Relaxed structures: P6/mmm ThNi2(10-11) on Pm-3m Sr3BiN(100)

5 cells of ThNi2(10-11) on 4 of Sr3BiN(100), with [10-1-2] along [001]; the film is strained by +2.5% and +1.1% in the plane and −2.9% along its normal. The learned potential PET-MAD placed the film on the substrate, for up to three pairs of terminations. DFT then relaxed up to 6 Å on each side of the interface, with the rest of the substrate held and the rest of the film rigid, and the same atoms of each slab alone.

The interface (20 Bi, 20 N, 50 Ni, 60 Sr and 25 Th atoms), relaxed in r2SCAN+rVV10:
175
Lattice="0 -10.4183 0 10.4183 -5.2091 0 0 0 51.84" pbc="T T F"
N 7.903 -13.034 6.741
Sr 7.255 -10.417 6.652
N 7.903 -7.825 6.741
Sr 7.255 -5.208 6.652
Sr 10.124 -13.022 6.771
Sr 10.124 -7.813 6.771
Bi 0.007 -10.421 9.097
Bi 0.007 -5.212 9.097
Sr 7.463 -13.024 9.178
Sr 7.463 -7.815 9.178
Sr 2.82 -7.815 9.262
Sr 2.82 -2.606 9.262
Bi 5.171 -10.42 9.423
Bi 5.171 -5.211 9.423
Sr 10.387 -13.023 11.683
N 2.605 -7.815 11.717
Sr 10.387 -7.814 11.683
N 2.605 -2.606 11.717
Sr 2.576 -10.418 11.79
Sr 7.836 -10.418 11.781
Sr 2.576 -5.209 11.79
Sr 7.836 -5.209 11.781
Sr 5.227 -13.023 11.912
N 7.82 -13.025 11.852
Sr 5.227 -7.814 11.912
N 7.82 -7.816 11.852
Sr 7.814 -13.023 14.4
Bi 5.209 -10.418 14.4
Sr 2.605 -7.814 14.4
Sr 7.814 -7.814 14.4
Bi 0 -5.209 14.4
Bi 5.209 -5.209 14.4
Sr 2.605 -2.605 14.4
Bi 0 0 14.4
N 7.814 -13.023 17.005
Sr 2.605 -10.418 17.005
Sr 7.814 -10.418 17.005
Sr 0 -7.814 17.005
N 2.605 -7.814 17.005
Sr 5.209 -7.814 17.005
N 7.814 -7.814 17.005
Sr 2.605 -5.209 17.005
Sr 7.814 -5.209 17.005
Sr 0 -2.605 17.005
N 2.605 -2.605 17.005
Sr 5.209 -2.605 17.005
Sr 7.814 -13.023 19.609
Bi 5.209 -10.418 19.609
Sr 2.605 -7.814 19.609
Sr 7.814 -7.814 19.609
Bi 0 -5.209 19.609
Bi 5.209 -5.209 19.609
Sr 2.605 -2.605 19.609
Bi 0 0 19.609
N 7.814 -13.023 22.214
Sr 2.605 -10.418 22.214
Sr 7.814 -10.418 22.214
Sr 0 -7.814 22.214
N 2.605 -7.814 22.214
Sr 5.209 -7.814 22.214
N 7.814 -7.814 22.214
Sr 2.605 -5.209 22.214
Sr 7.814 -5.209 22.214
Sr 0 -2.605 22.214
N 2.605 -2.605 22.214
Sr 5.209 -2.605 22.214
Sr 7.814 -13.023 24.819
Bi 5.209 -10.418 24.819
Sr 2.605 -7.814 24.819
Sr 7.814 -7.814 24.819
Bi 0 -5.209 24.819
Bi 5.209 -5.209 24.819
Sr 2.605 -2.605 24.819
Bi 0 0 24.819
Sr 10.415 -13.006 27.33
Sr 10.414 -7.829 27.284
Sr 2.631 -10.403 27.352
N 2.6 -7.82 27.426
Sr 2.617 -5.239 27.428
Sr 7.776 -5.206 27.435
N 2.6 -2.608 27.445
N 7.814 -13.022 27.538
Sr 7.809 -10.414 27.456
Sr 5.206 -7.781 27.519
N 7.835 -7.806 27.523
Sr 5.216 -2.609 27.508
Bi 10.395 -5.231 29.634
Bi 5.195 -10.338 29.841
Sr 2.407 -2.634 29.847
Bi 0.044 -5.212 29.871
Sr 7.995 -13.025 30.026
Sr 2.374 -7.904 29.973
Sr 8.11 -7.808 29.997
Bi 5.111 -5.137 30.12
Sr 5.068 -7.899 32.333
Sr 4.889 -12.15 32.538
Sr 1.151 -10.219 32.65
Sr 2.349 -5.467 32.69
N 2.681 -8.106 32.792
N 2.904 -2.964 33.874
Ni 2.91 -11.623 34.776
Ni 9.316 -6.29 34.849
Ni 6.746 -11.833 34.892
Th 2.786 -8.349 35.02
Ni 4.998 -6.495 35.101
Ni 0.593 -6.166 35.137
Th 0.91 -3.176 35.151
Th 8.93 -13.662 35.285
Th 4.723 -3.509 35.328
Th 7.13 -8.548 35.387
Ni 8.782 -10.846 35.502
Ni 4.908 -10.575 35.461
Ni 7.162 -5.731 35.45
Ni 0.876 -10.584 35.612
Ni 2.836 -5.638 35.773
Ni 6.971 -4.08 37.144
Ni 9.093 -9.183 37.194
Ni 4.908 -9.065 37.236
Ni 0.626 -8.975 37.265
Ni 2.789 -3.834 37.359
Th 2.842 -11.247 37.626
Th 9.085 -6.116 37.631
Th 6.898 -11.377 37.652
Th 4.928 -6.183 37.732
Th 0.662 -6.079 37.7
Ni 8.939 -13.55 38.08
Ni 2.778 -8.374 38.081
Ni 7.029 -8.405 38.129
Ni 0.682 -3.091 38.063
Ni 4.942 -3.217 38.156
Ni 4.872 -11.931 39.759
Ni 9.04 -11.931 39.759
Ni 2.789 -6.722 39.759
Ni 6.956 -6.722 39.759
Ni 0.705 -1.513 39.759
Th 0.705 -8.934 40.163
Th 4.872 -8.934 40.163
Th 9.039 -8.934 40.163
Th 2.788 -3.725 40.163
Th 6.956 -3.725 40.163
Ni 2.788 -11.143 40.566
Ni 6.955 -11.143 40.566
Ni 0.704 -5.934 40.566
Ni 4.871 -5.934 40.566
Ni 9.039 -5.934 40.566
Ni 9.047 -14.727 42.246
Ni 2.796 -9.518 42.246
Ni 6.963 -9.518 42.246
Ni 0.712 -4.308 42.246
Ni 4.879 -4.308 42.246
Th 4.87 -11.777 42.601
Th 9.037 -11.777 42.601
Th 2.787 -6.567 42.601
Th 6.954 -6.567 42.601
Th 0.703 -1.358 42.601
Ni 0.711 -8.776 43.121
Ni 4.878 -8.776 43.121
Ni 9.045 -8.776 43.121
Ni 2.794 -3.567 43.121
Ni 6.962 -3.567 43.121
Ni 6.963 -12.331 44.78
Ni 0.712 -7.122 44.78
Ni 4.879 -7.122 44.78
Ni 9.046 -7.122 44.78
Ni 2.796 -1.913 44.78
Th 9.041 -14.542 45.025
Th 2.79 -9.333 45.025
Th 6.957 -9.333 45.025
Th 0.706 -4.124 45.025
Th 4.873 -4.124 45.025
Ni 4.877 -11.397 45.251
Ni 9.044 -11.397 45.251
Ni 2.793 -6.188 45.251
Ni 6.961 -6.188 45.251
Ni 0.71 -0.979 45.251

The strained slab of P6/mmm ThNi2(10-11) alone (50 Ni and 25 Th atoms), relaxed in r2SCAN+rVV10:
75
Lattice="0 -10.4183 0 10.4183 -5.2091 0 0 0 24" pbc="T T F"
Ni 2.814 -11.79 6.933
Ni 6.98 -11.797 6.933
Ni 0.73 -6.585 6.933
Ni 4.895 -6.582 6.933
Ni 9.066 -6.588 6.934
Th 9.059 -13.752 7.095
Th 2.807 -8.539 7.097
Th 6.974 -8.542 7.096
Th 0.725 -3.331 7.096
Th 4.89 -3.331 7.096
Ni 4.897 -10.788 7.431
Ni 9.062 -10.792 7.431
Ni 2.81 -5.577 7.431
Ni 6.98 -5.585 7.43
Ni 0.728 -0.37 7.431
Ni 0.718 -8.991 8.981
Ni 4.885 -8.991 8.982
Ni 9.053 -8.991 8.978
Ni 2.803 -3.781 8.982
Ni 6.969 -3.784 8.976
Th 2.801 -11.286 9.518
Th 6.97 -11.287 9.518
Th 0.717 -6.077 9.518
Th 4.886 -6.077 9.518
Th 9.052 -6.077 9.519
Ni 9.049 -13.541 9.936
Ni 2.799 -8.331 9.936
Ni 6.967 -8.332 9.935
Ni 0.715 -3.122 9.936
Ni 4.884 -3.122 9.936
Ni 4.886 -11.908 11.593
Ni 9.054 -11.908 11.593
Ni 2.803 -6.699 11.593
Ni 6.97 -6.699 11.593
Ni 0.719 -1.49 11.593
Th 0.719 -8.91 11.997
Th 4.886 -8.91 11.997
Th 9.053 -8.91 11.997
Th 2.802 -3.701 11.997
Th 6.97 -3.701 11.997
Ni 2.802 -11.12 12.4
Ni 6.969 -11.12 12.4
Ni 0.718 -5.911 12.4
Ni 4.885 -5.911 12.4
Ni 9.053 -5.911 12.4
Ni 9.061 -14.703 14.08
Ni 2.81 -9.494 14.08
Ni 6.977 -9.494 14.08
Ni 0.726 -4.285 14.08
Ni 4.893 -4.285 14.08
Th 4.884 -11.753 14.435
Th 9.052 -11.753 14.435
Th 2.8 -6.544 14.435
Th 6.968 -6.544 14.435
Th 0.717 -1.335 14.435
Ni 0.725 -8.752 14.955
Ni 4.892 -8.752 14.955
Ni 9.059 -8.752 14.955
Ni 2.808 -3.543 14.955
Ni 6.976 -3.543 14.955
Ni 6.977 -12.308 16.614
Ni 0.726 -7.099 16.614
Ni 4.893 -7.099 16.614
Ni 9.06 -7.099 16.614
Ni 2.809 -1.889 16.614
Th 9.055 -14.518 16.859
Th 2.804 -9.309 16.859
Th 6.971 -9.309 16.859
Th 0.72 -4.1 16.859
Th 4.888 -4.1 16.859
Ni 4.891 -11.373 17.085
Ni 9.058 -11.373 17.085
Ni 2.807 -6.164 17.085
Ni 6.975 -6.164 17.085
Ni 0.724 -0.955 17.085
